Relaxed structures from a DFT study of Ni(PF3) adsorbed on Ni/Si-terminated NiSi(010) (axes b < a < c)

They can include metastable forms and reference structures, such as a clean host or a free molecule. Learned potentials proposed many of the starting structures, and made any amorphous part.

A slab (F3Ni41PSi40), relaxed in rev-vdW-DF2 with the first 32 atoms held:
85
Lattice="11.2008 0 0 -5.6004 10.3126 0 0 0 22.5" pbc="T T F"
Ni 1.742 0.04 6
Ni 7.342 0.04 6
Si -0.473 0.931 6
Si 5.128 0.931 6
Ni 1.058 2.618 6
Ni 6.659 2.618 6
Si 3.273 3.509 6
Si 8.873 3.509 6
Ni 1.742 5.196 6
Ni 7.343 5.196 6
Si -0.473 6.087 6
Si 5.128 6.087 6
Ni 1.058 7.774 6
Ni 6.659 7.774 6
Si -2.328 8.666 6
Si 3.273 8.666 6
Si 2.328 1.647 7.682
Si 7.928 1.647 7.682
Ni -1.058 2.538 7.682
Ni 4.542 2.538 7.682
Si 0.473 4.225 7.682
Si 6.073 4.225 7.682
Ni -1.742 5.117 7.682
Ni 3.858 5.117 7.682
Si -3.273 6.803 7.682
Si 2.328 6.803 7.682
Ni -1.058 7.695 7.682
Ni 4.542 7.695 7.682
Si 0.473 9.382 7.682
Si 6.073 9.382 7.682
Ni -1.742 10.273 7.682
Ni 3.858 10.273 7.682
Ni 1.054 2.628 9.349
Si 3.248 3.519 9.319
Si 8.867 3.523 9.349
Ni 1.741 5.208 9.345
Ni 7.36 5.211 9.337
Si 5.15 6.089 9.331
Si 3.248 8.675 9.339
Ni 1.744 0.043 9.38
Ni 7.334 0.056 9.383
Si -0.477 0.947 9.357
Si 5.128 0.912 9.379
Ni 6.656 2.628 9.356
Si -0.481 6.112 9.366
Ni 1.046 7.784 9.359
Ni 6.668 7.788 9.37
Si -2.314 8.678 9.377
Si 2.352 1.662 11.028
Ni -1.082 2.57 11.019
Ni 4.537 2.568 10.97
Si 0.493 4.215 11.03
Si 6.078 4.25 11.01
Ni 3.885 5.099 10.992
Si 2.351 6.787 11.019
Ni 4.515 7.676 10.97
Si 0.468 9.337 11.039
Si 5.999 9.397 11.015
Ni 3.831 10.297 11.024
Si 7.922 1.67 11.066
Ni -1.706 5.133 11.055
Si -3.287 6.767 11.052
Ni -1.098 7.683 11.102
Ni -1.73 10.275 11.102
Ni 1.644 0.121 12.544
Ni 6.527 7.782 12.525
Ni 7.308 0.053 12.581
Ni 1.073 2.651 12.573
Ni 6.693 2.732 12.591
Ni 1.808 5.2 12.575
Ni 7.308 5.229 12.606
Ni 1.145 7.766 12.625
Si -0.473 0.965 12.687
Si 5.146 1.17 12.735
Si 3.243 3.438 12.717
Si 8.838 3.526 12.713
Si -0.306 6.02 12.673
Si 5.135 6.005 12.699
Si -2.635 8.627 12.666
Si 3.253 8.643 12.654
Ni -0.633 9.332 13.225
P -0.566 9.026 15.27
F -0.834 7.597 15.881
F 0.765 9.36 16.046
F -1.558 9.845 16.183

A slab (F3Ni41PSi40), relaxed in rev-vdW-DF2 with the first 32 atoms held:
85
Lattice="11.2008 0 0 -5.6004 10.3126 0 0 0 22.5" pbc="T T F"
Ni 1.742 0.04 6
Ni 7.342 0.04 6
Si -0.473 0.931 6
Si 5.128 0.931 6
Ni 1.058 2.618 6
Ni 6.659 2.618 6
Si 3.273 3.509 6
Si 8.873 3.509 6
Ni 1.742 5.196 6
Ni 7.343 5.196 6
Si -0.473 6.087 6
Si 5.128 6.087 6
Ni 1.058 7.774 6
Ni 6.659 7.774 6
Si -2.328 8.666 6
Si 3.273 8.666 6
Si 2.328 1.647 7.682
Si 7.928 1.647 7.682
Ni -1.058 2.538 7.682
Ni 4.542 2.538 7.682
Si 0.473 4.225 7.682
Si 6.073 4.225 7.682
Ni -1.742 5.117 7.682
Ni 3.858 5.117 7.682
Si -3.273 6.803 7.682
Si 2.328 6.803 7.682
Ni -1.058 7.695 7.682
Ni 4.542 7.695 7.682
Si 0.473 9.382 7.682
Si 6.073 9.382 7.682
Ni -1.742 10.273 7.682
Ni 3.858 10.273 7.682
Ni 1.741 0.052 9.344
Ni 7.36 0.055 9.337
Si 5.15 0.932 9.33
Si 3.248 3.519 9.338
Ni 6.655 7.784 9.349
Si -2.352 8.675 9.32
Si 3.267 8.68 9.349
Si -0.481 0.955 9.366
Ni 1.045 2.627 9.358
Ni 6.668 2.631 9.37
Si 8.886 3.521 9.377
Ni 1.734 5.212 9.383
Ni 7.344 5.199 9.38
Si -0.473 6.069 9.379
Si 5.123 6.104 9.357
Ni 1.056 7.785 9.357
Si 2.35 1.631 11.019
Ni 4.515 2.52 10.969
Si 0.469 4.18 11.037
Si 5.998 4.241 11.015
Ni 3.831 5.141 11.024
Si -3.25 6.819 11.028
Ni -1.064 7.725 10.973
Ni 4.519 7.727 11.018
Si 0.477 9.406 11.01
Si 6.094 9.373 11.03
Ni -1.717 10.256 10.992
Si 7.913 1.61 11.053
Ni -1.099 2.527 11.101
Ni -1.73 5.12 11.101
Si 2.322 6.826 11.065
Ni 3.894 10.29 11.056
Ni 6.525 2.626 12.524
Ni 7.242 5.279 12.544
Ni 1.808 0.046 12.575
Ni 7.307 0.072 12.606
Ni 1.146 2.61 12.626
Ni 1.708 5.209 12.579
Ni 6.671 7.809 12.573
Ni 1.094 7.887 12.59
Si 5.133 0.849 12.699
Si -0.307 0.865 12.674
Si 3.255 3.485 12.654
Si 8.563 3.474 12.662
Si 5.125 6.123 12.687
Si -0.452 6.324 12.733
Si -2.36 8.597 12.716
Si 3.238 8.681 12.714
Ni -0.634 4.173 13.222
P -0.582 3.861 15.265
F -0.915 2.442 15.87
F 0.76 4.131 16.048
F -1.54 4.72 16.177

A slab (F3Ni41PSi40), relaxed in rev-vdW-DF2 with the first 32 atoms held:
85
Lattice="11.2008 0 0 -5.6004 10.3126 0 0 0 22.5" pbc="T T F"
Ni 1.742 0.04 6
Ni 7.342 0.04 6
Si -0.473 0.931 6
Si 5.128 0.931 6
Ni 1.058 2.618 6
Ni 6.659 2.618 6
Si 3.273 3.509 6
Si 8.873 3.509 6
Ni 1.742 5.196 6
Ni 7.343 5.196 6
Si -0.473 6.087 6
Si 5.128 6.087 6
Ni 1.058 7.774 6
Ni 6.659 7.774 6
Si -2.328 8.666 6
Si 3.273 8.666 6
Si 2.328 1.647 7.682
Si 7.928 1.647 7.682
Ni -1.058 2.538 7.682
Ni 4.542 2.538 7.682
Si 0.473 4.225 7.682
Si 6.073 4.225 7.682
Ni -1.742 5.117 7.682
Ni 3.858 5.117 7.682
Si -3.273 6.803 7.682
Si 2.328 6.803 7.682
Ni -1.058 7.695 7.682
Ni 4.542 7.695 7.682
Si 0.473 9.382 7.682
Si 6.073 9.382 7.682
Ni -1.742 10.273 7.682
Ni 3.858 10.273 7.682
Ni 6.655 2.628 9.349
Si 3.267 3.523 9.349
Si 8.848 3.519 9.319
Ni 1.759 5.211 9.337
Ni 7.341 5.208 9.345
Si -0.451 6.089 9.331
Si -2.352 8.675 9.339
Ni 7.345 0.043 9.38
Ni 1.734 0.056 9.383
Si -0.472 0.912 9.379
Si 5.123 0.947 9.357
Ni 1.056 2.628 9.356
Si 5.12 6.112 9.366
Ni 1.067 7.788 9.371
Ni 6.646 7.784 9.359
Si 3.286 8.678 9.377
Si 7.953 1.662 11.028
Ni -1.063 2.568 10.969
Ni 4.518 2.57 11.019
Si 0.477 4.249 11.009
Si 6.094 4.215 11.03
Ni -1.716 5.099 10.993
Si -3.25 6.787 11.019
Ni -1.085 7.676 10.971
Si 6.069 9.337 11.038
Si 0.399 9.397 11.015
Ni -1.769 10.297 11.024
Si 2.321 1.669 11.066
Ni 3.894 5.133 11.055
Si 2.314 6.767 11.052
Ni 4.502 7.683 11.102
Ni 3.871 10.275 11.102
Ni 7.245 0.121 12.544
Ni 0.926 7.781 12.525
Ni 1.706 0.053 12.581
Ni 1.093 2.731 12.592
Ni 6.673 2.651 12.573
Ni 1.708 5.229 12.605
Ni 7.409 5.2 12.575
Ni 6.745 7.766 12.624
Si 5.128 0.965 12.686
Si -0.456 1.171 12.736
Si 8.844 3.437 12.717
Si 3.238 3.526 12.714
Si -0.466 6.005 12.699
Si 5.294 6.019 12.673
Si -2.348 8.642 12.654
Si 2.965 8.628 12.665
Ni 4.967 9.332 13.225
P 5.035 9.023 15.268
F 4.769 7.591 15.876
F -4.835 9.357 16.045
F 4.042 9.838 16.183

A slab (F3Ni41PSi40), relaxed in rev-vdW-DF2 with the first 32 atoms held:
85
Lattice="11.2008 0 0 -5.6004 10.3126 0 0 0 22.5" pbc="T T F"
Ni 1.742 0.04 6
Ni 7.342 0.04 6
Si -0.473 0.931 6
Si 5.128 0.931 6
Ni 1.058 2.618 6
Ni 6.659 2.618 6
Si 3.273 3.509 6
Si 8.873 3.509 6
Ni 1.742 5.196 6
Ni 7.343 5.196 6
Si -0.473 6.087 6
Si 5.128 6.087 6
Ni 1.058 7.774 6
Ni 6.659 7.774 6
Si -2.328 8.666 6
Si 3.273 8.666 6
Si 2.328 1.647 7.682
Si 7.928 1.647 7.682
Ni -1.058 2.538 7.682
Ni 4.542 2.538 7.682
Si 0.473 4.225 7.682
Si 6.073 4.225 7.682
Ni -1.742 5.117 7.682
Ni 3.858 5.117 7.682
Si -3.273 6.803 7.682
Si 2.328 6.803 7.682
Ni -1.058 7.695 7.682
Ni 4.542 7.695 7.682
Si 0.473 9.382 7.682
Si 6.073 9.382 7.682
Ni -1.742 10.273 7.682
Ni 3.858 10.273 7.682
Ni 6.655 2.627 9.349
Si 3.267 3.523 9.349
Si 8.848 3.519 9.32
Ni 1.759 5.211 9.337
Ni 7.342 5.208 9.344
Si -0.451 6.088 9.331
Si -2.352 8.675 9.339
Ni 7.345 0.043 9.38
Ni 1.734 0.056 9.382
Si -0.472 0.912 9.379
Si 5.123 0.947 9.357
Ni 1.056 2.628 9.357
Si 5.12 6.112 9.366
Ni 1.067 7.787 9.37
Ni 6.646 7.783 9.358
Si 3.286 8.678 9.377
Si 7.952 1.663 11.028
Ni -1.063 2.568 10.971
Ni 4.518 2.57 11.019
Si 0.477 4.249 11.01
Si 6.094 4.215 11.03
Ni -1.716 5.099 10.993
Si -3.25 6.786 11.019
Ni -1.085 7.676 10.971
Si 6.069 9.337 11.038
Si 0.398 9.397 11.015
Ni -1.77 10.297 11.025
Si 2.321 1.669 11.066
Ni 3.895 5.133 11.055
Si 2.314 6.767 11.052
Ni 4.502 7.683 11.102
Ni 3.871 10.275 11.102
Ni 7.243 0.121 12.543
Ni 0.926 7.782 12.525
Ni 1.707 0.054 12.581
Ni 1.093 2.731 12.592
Ni 6.672 2.652 12.573
Ni 1.708 5.229 12.605
Ni 7.409 5.2 12.575
Ni 6.745 7.765 12.624
Si 5.126 0.966 12.687
Si -0.453 1.169 12.735
Si 8.843 3.438 12.717
Si 3.238 3.525 12.714
Si -0.466 6.005 12.699
Si 5.294 6.018 12.674
Si -2.348 8.641 12.654
Si 2.964 8.629 12.665
Ni 4.967 9.331 13.224
P 5.037 9.011 15.267
F 4.705 7.591 15.869
F -4.815 9.276 16.037
F 4.089 9.869 16.191

A slab (F3Ni41PSi40), relaxed in rev-vdW-DF2 with the first 32 atoms held:
85
Lattice="11.2008 0 0 -5.6004 10.3126 0 0 0 22.5" pbc="T T F"
Ni 1.742 0.04 6
Ni 7.342 0.04 6
Si -0.473 0.931 6
Si 5.128 0.931 6
Ni 1.058 2.618 6
Ni 6.659 2.618 6
Si 3.273 3.509 6
Si 8.873 3.509 6
Ni 1.742 5.196 6
Ni 7.343 5.196 6
Si -0.473 6.087 6
Si 5.128 6.087 6
Ni 1.058 7.774 6
Ni 6.659 7.774 6
Si -2.328 8.666 6
Si 3.273 8.666 6
Si 2.328 1.647 7.682
Si 7.928 1.647 7.682
Ni -1.058 2.538 7.682
Ni 4.542 2.538 7.682
Si 0.473 4.225 7.682
Si 6.073 4.225 7.682
Ni -1.742 5.117 7.682
Ni 3.858 5.117 7.682
Si -3.273 6.803 7.682
Si 2.328 6.803 7.682
Ni -1.058 7.695 7.682
Ni 4.542 7.695 7.682
Si 0.473 9.382 7.682
Si 6.073 9.382 7.682
Ni -1.742 10.273 7.682
Ni 3.858 10.273 7.682
Si -0.444 0.944 9.318
Si 5.138 0.945 9.348
Ni 1.063 2.634 9.347
Ni 6.645 2.636 9.334
Si 8.856 3.508 9.335
Si -0.444 6.098 9.339
Ni 1.75 0.046 9.35
Ni 7.349 0.046 9.354
Si 3.281 3.531 9.365
Ni 1.758 5.202 9.359
Ni 7.335 5.206 9.373
Si 5.115 6.104 9.378
Ni 1.07 7.794 9.382
Ni 6.66 7.781 9.38
Si 3.275 8.644 9.379
Si -2.319 8.68 9.36
Si 2.306 1.635 11.033
Si 7.923 1.674 11.01
Ni -1.084 2.516 11
Ni 4.505 2.55 11.05
Si 0.452 4.206 11.023
Si 6.083 4.185 11.049
Ni -1.712 5.103 10.971
Si -3.2 6.821 11.018
Si 2.331 6.761 11.04
Ni -1.029 7.717 11.028
Si 6.046 9.396 11.027
Ni -1.716 10.307 11.02
Ni 3.864 10.305 10.961
Ni 3.897 5.104 11.104
Ni 4.529 7.694 11.102
Si 0.479 9.406 11.063
Ni 7.469 5.201 12.518
Ni 6.752 7.855 12.547
Ni 1.725 0.07 12.574
Ni 7.303 0.157 12.588
Ni 0.988 2.616 12.578
Ni 6.691 2.654 12.606
Ni 1.664 5.186 12.627
Si -0.442 6.067 12.648
Ni 1.098 7.797 12.583
Si -0.45 0.852 12.721
Si 5.156 0.954 12.719
Si 3.105 3.429 12.677
Si 8.864 3.428 12.703
Si 5.429 6.048 12.659
Si -2.332 8.699 12.686
Si 3.267 8.924 12.75
Ni 3.433 6.768 13.224
P 3.348 6.43 15.263
F 3.643 4.998 15.857
F 2.004 6.724 16.03
F 4.315 7.258 16.195
